Relaxed surfaces of Sc2Hf3N4 (P-3m1)

Miller indices refer to the conventional cell with roughly a = 3.2 Å, c = 13.0 Å. A slab's termination, or an adsorbate's site, needn't be the most stable one. Unless it was free, the lattice is the bulk crystal's, which may come from another functional.

A (10-15) slab (18 Hf, 24 N and 12 Sc atoms), relaxed in r2SCAN:
54
Lattice="3.1994 0 0 1.5997 18.9748 0 0 0 27.0057" pbc="T T F"
Hf 1.6 4.742 7.649
N 3.199 6.213 7.834
Sc 1.6 7.771 8.252
N 3.199 9.371 8.54
Hf 1.6 10.876 8.944
N 3.199 12.379 9.129
Hf 3.199 2.621 9.334
Sc 1.6 13.941 9.519
N 1.6 4.18 9.695
N 3.199 15.577 9.731
Hf 1.6 16.997 10.047
Sc 3.199 5.721 10.063
N 1.6 7.348 10.392
Hf 3.199 8.837 10.729
N 1.6 10.407 10.979
Hf 1.6 0.596 11.262
Sc 3.199 12.022 11.429
N 3.199 2.144 11.534
N 1.6 13.538 11.634
Sc 1.6 3.679 11.852
Hf 3.199 15.104 11.986
N 3.199 5.306 12.277
Hf 1.6 6.84 12.58
N 3.199 8.37 12.894
Hf 1.6 17.536 13.085
Sc 1.6 9.974 13.277
N 1.6 0.138 13.428
N 3.199 11.513 13.578
Sc 3.199 1.676 13.729
Hf 1.6 13.09 13.921
N 1.6 3.281 14.112
Hf 3.199 4.811 14.426
N 1.6 6.345 14.729
Hf 3.199 15.522 15.02
Sc 3.199 7.972 15.153
N 1.6 17.088 15.371
N 1.6 9.507 15.471
Sc 3.199 18.604 15.576
Hf 3.199 11.055 15.743
N 3.199 1.244 16.027
Hf 1.6 2.814 16.276
N 3.199 4.303 16.614
Sc 1.6 5.929 16.942
Hf 1.6 13.628 16.959
N 3.199 7.47 17.31
N 3.199 15.048 17.275
Sc 1.6 16.684 17.486
Hf 1.6 9.03 17.672
N 3.199 18.247 17.876
Hf 3.199 0.774 18.062
N 1.6 2.28 18.466
Sc 3.199 3.88 18.754
N 1.6 5.438 19.172
Hf 3.199 6.909 19.357

A (10-16) slab (18 Hf, 24 N and 12 Sc atoms), relaxed in r2SCAN:
54
Lattice="3.1994 0 0 0 21.083 0 0 0 27.171" pbc="T T F"
Hf 1.6 4.184 7.664
N 0 5.634 7.988
Sc 1.6 7.128 8.548
N 0 8.691 8.991
Hf 0 1.928 9.141
Hf 1.6 10.158 9.525
N 1.6 3.424 9.657
N 0 11.626 9.846
Sc 0 4.924 10.158
Sc 1.6 13.139 10.387
N 1.6 6.515 10.645
N 0 14.742 10.733
Hf 1.6 20.765 10.83
Hf 0 7.968 11.122
Hf 1.6 16.125 11.157
N 0 1.208 11.289
N 1.6 9.496 11.507
Sc 1.6 2.7 11.739
Sc 0 11.055 12.104
N 0 4.303 12.32
N 1.6 12.548 12.458
Hf 0 18.575 12.553
Hf 1.6 5.795 12.77
N 1.6 20.106 12.94
Hf 0 14.077 12.958
N 0 7.291 13.218
Sc 0 0.519 13.396
Sc 1.6 8.874 13.775
N 1.6 2.102 13.953
N 0 10.37 14.231
Hf 1.6 16.399 14.213
Hf 0 3.598 14.401
Hf 1.6 11.901 14.618
N 0 17.928 14.713
N 1.6 5.09 14.851
Sc 1.6 19.421 15.067
Sc 0 6.693 15.432
N 0 20.981 15.664
N 1.6 8.186 15.882
Hf 1.6 1.425 16.049
Hf 0 14.351 16.014
Hf 0 9.712 16.341
N 1.6 15.734 16.438
N 0 2.879 16.526
Sc 0 17.337 16.784
Sc 1.6 4.469 17.013
N 1.6 18.85 17.325
N 0 5.969 17.514
Hf 0 20.318 17.646
Hf 1.6 7.465 18.03
N 1.6 0.702 18.18
Sc 0 2.265 18.623
N 1.6 3.759 19.183
Hf 0 5.209 19.507

A (10-17) slab (21 Hf, 28 N and 14 Sc atoms), relaxed in r2SCAN:
63
Lattice="3.1994 0 0 1.5997 23.3302 0 0 0 28.7728" pbc="T T F"
Hf 1.6 3.689 7.703
N 3.199 5.104 8.127
Sc 1.6 6.556 8.8
Hf 3.199 1.344 9.014
N 3.199 8.073 9.35
N 1.6 2.79 9.635
Hf 1.6 9.492 9.988
Sc 3.199 4.24 10.249
N 3.199 10.935 10.409
Hf 3.199 22.317 10.513
N 1.6 5.784 10.844
N 3.199 0.451 11.1
Sc 1.6 12.4 11.051
Hf 3.199 7.197 11.428
N 3.199 13.974 11.507
Sc 1.6 1.909 11.662
N 1.6 8.694 11.919
Hf 1.6 15.322 12.024
Hf 1.6 19.965 12.025
N 3.199 3.458 12.363
Sc 3.199 10.202 12.623
N 3.199 21.462 12.581
Hf 1.6 4.92 12.91
N 1.6 11.665 13.077
Sc 1.6 22.919 13.139
N 3.199 6.368 13.475
Hf 3.199 17.66 13.586
Hf 3.199 13.153 13.68
N 1.6 1.15 13.829
Sc 1.6 7.906 14.131
N 1.6 19.16 14.078
Hf 3.199 2.599 14.386
Sc 3.199 20.622 14.641
N 3.199 9.368 14.695
N 1.6 4.048 14.944
Hf 1.6 15.375 15.093
Hf 1.6 10.868 15.187
N 1.6 22.16 15.298
Sc 3.199 5.609 15.634
N 3.199 16.863 15.696
Hf 1.6 0.278 15.863
N 1.6 7.066 16.192
Sc 1.6 18.326 16.15
N 3.199 1.74 16.41
Hf 3.199 8.563 16.748
Hf 3.199 13.206 16.749
N 3.199 19.834 16.854
Sc 1.6 3.289 17.111
N 1.6 14.554 17.266
Hf 1.6 21.331 17.345
N 3.199 4.747 17.673
Sc 3.199 16.128 17.722
N 3.199 22.744 17.928
Hf 1.6 6.211 18.26
N 1.6 17.593 18.364
Sc 3.199 0.957 18.524
Hf 3.199 19.036 18.785
N 1.6 2.408 19.138
N 1.6 20.455 19.423
Hf 3.199 3.853 19.759
Sc 3.199 21.972 19.972
N 3.199 0.094 20.646
Hf 1.6 1.509 21.069

A (10-18) slab (24 Hf, 32 N and 16 Sc atoms), relaxed in r2SCAN:
72
Lattice="3.1994 0 0 0 25.6799 0 0 0 30.033" pbc="T T F"
Hf 1.6 3.249 7.737
N 0 4.638 8.242
Hf 0 0.838 8.916
Sc 1.6 6.046 8.998
N 1.6 2.243 9.612
N 0 7.525 9.634
Sc 0 3.654 10.312
Hf 1.6 24.092 10.273
Hf 1.6 8.906 10.351
N 0 10.321 10.854
N 0 25.513 10.942
N 1.6 5.157 10.994
Sc 1.6 1.246 11.589
Sc 1.6 11.745 11.578
Hf 0 21.668 11.619
Hf 0 6.532 11.659
N 0 13.288 12.124
N 1.6 7.998 12.233
N 1.6 23.101 12.284
N 0 2.748 12.378
Hf 1.6 14.603 12.72
Sc 0 24.524 12.923
Hf 1.6 4.175 13.008
Sc 0 9.46 13.022
Hf 1.6 19.226 12.987
N 1.6 10.894 13.558
N 0 20.691 13.626
N 1.6 0.355 13.714
N 0 5.587 13.655
Hf 0 12.342 14.246
Hf 0 1.774 14.344
Sc 1.6 22.115 14.268
Sc 1.6 7.081 14.399
Hf 0 16.841 14.413
N 1.6 3.18 14.99
N 0 8.507 15.042
N 1.6 18.308 14.991
N 0 23.635 15.043
Hf 1.6 9.973 15.62
Sc 0 19.733 15.634
Hf 1.6 25.04 15.689
Sc 0 4.7 15.765
Hf 1.6 14.473 15.787
N 0 0.78 16.319
N 1.6 6.124 16.407
N 1.6 21.228 16.378
N 0 15.921 16.475
Hf 0 7.589 17.046
Sc 1.6 17.355 17.01
Hf 0 22.64 17.025
Sc 1.6 2.291 17.11
Hf 0 12.212 17.313
N 0 3.714 17.749
N 1.6 24.067 17.655
N 0 18.817 17.8
N 1.6 13.526 17.909
Hf 1.6 5.146 18.414
Hf 1.6 20.283 18.374
Sc 0 25.568 18.444
Sc 0 15.069 18.455
N 0 21.658 19.039
N 1.6 1.301 19.091
N 1.6 16.494 19.179
Hf 0 17.909 19.682
Sc 1.6 23.16 19.721
Hf 0 2.723 19.76
N 1.6 19.289 20.399
N 0 24.572 20.421
Sc 0 20.768 21.035
Hf 1.6 0.297 21.117
N 1.6 22.177 21.791
Hf 0 23.565 22.296

A (0001) slab (3 Hf, 4 N and 2 Sc atoms), relaxed in r2SCAN:
9
Lattice="3.1994 0 0 -1.5997 2.7708 0 0 0 25.3927" pbc="T T F"
Hf 0 1.847 7.536
N 0 0 8.797
Sc 1.6 0.924 10.046
N 0 1.847 11.461
Hf 0 0 12.696
N 1.6 0.924 13.931
Sc 0 1.847 15.347
N 0 0 16.596
Hf 1.6 0.924 17.857
